Relaxed crystal structures

AsTeI (C2/m), relaxed in r2SCAN+D4:
{"group": "C2/m", "cell": {"a": 13.887, "b": 4.062, "c": 9.158, "beta": 131.11}, "sites": [["As", "4i", 0.1298, 0, 0.4957], ["Te", "4i", 0.1919, 0, 0.2775], ["I", "4i", 0.4226, 0, 0.2037]]}

AsTeCl (P21/c), relaxed in r2SCAN+D4:
{"group": "P2_1/n", "cell": {"a": 8.45, "b": 3.925, "c": 9.934, "beta": 90.36}, "sites": [["As", "4e", 0.1312, 0.077, 0.3807], ["Te", "4e", 0.4329, 0.0498, 0.309], ["Cl", "4e", 0.2187, 0.5036, 0.5665]]}

RhAsTe (P213), relaxed in r2SCAN+D4:
{"group": "P2_13", "cell": {"a": 6.18}, "sites": [["Rh", "4a", 0.9892, 0.9892, 0.9892], ["As", "4a", 0.3778, 0.3778, 0.3778], ["Te", "4a", 0.622, 0.622, 0.622]]}

AcAsTe (Pnma), relaxed in r2SCAN+D4:
{"group": "Pnma", "cell": {"a": 8.166, "b": 4.275, "c": 10.638}, "sites": [["Ac", "4c", 0.2208, 0.25, 0.3446], ["As", "4c", 0.0844, 0.25, 0.0376], ["Te", "4c", 0.0948, 0.25, 0.6504]]}

LaAsTe (P21/m), relaxed in r2SCAN+D4:
{"group": "P2_1/m", "cell": {"a": 4.381, "b": 4.2, "c": 9.419, "beta": 91.9}, "sites": [["La", "2e", 0.2318, 0.25, 0.2615], ["As", "2e", 0.6766, 0.25, 0.0094], ["Te", "2e", 0.2575, 0.25, 0.627]]}

LaAsTe (P21/m), relaxed in r2SCAN+D4:
{"group": "P2_1/m", "cell": {"a": 6.126, "b": 6.086, "c": 9.416, "beta": 90.99}, "sites": [["La", "2e", 0.9903, 0.25, 0.2734], ["La", "2e", 0.4932, 0.75, 0.2552], ["As", "4f", 0.2004, 0.0425, 0.006], ["Te", "2e", 0.0024, 0.25, 0.629], ["Te", "2e", 0.5043, 0.75, 0.6266]]}

AcAsTe (P21/m), relaxed in r2SCAN+D4:
{"group": "P2_1/m", "cell": {"a": 6.315, "b": 6.261, "c": 9.642, "beta": 91.18}, "sites": [["Ac", "2e", 0.9879, 0.25, 0.2766], ["Ac", "2e", 0.4921, 0.75, 0.2541], ["As", "4f", 0.1936, 0.047, 0.0059], ["Te", "2e", 0.003, 0.25, 0.6297], ["Te", "2e", 0.5064, 0.75, 0.6253]]}
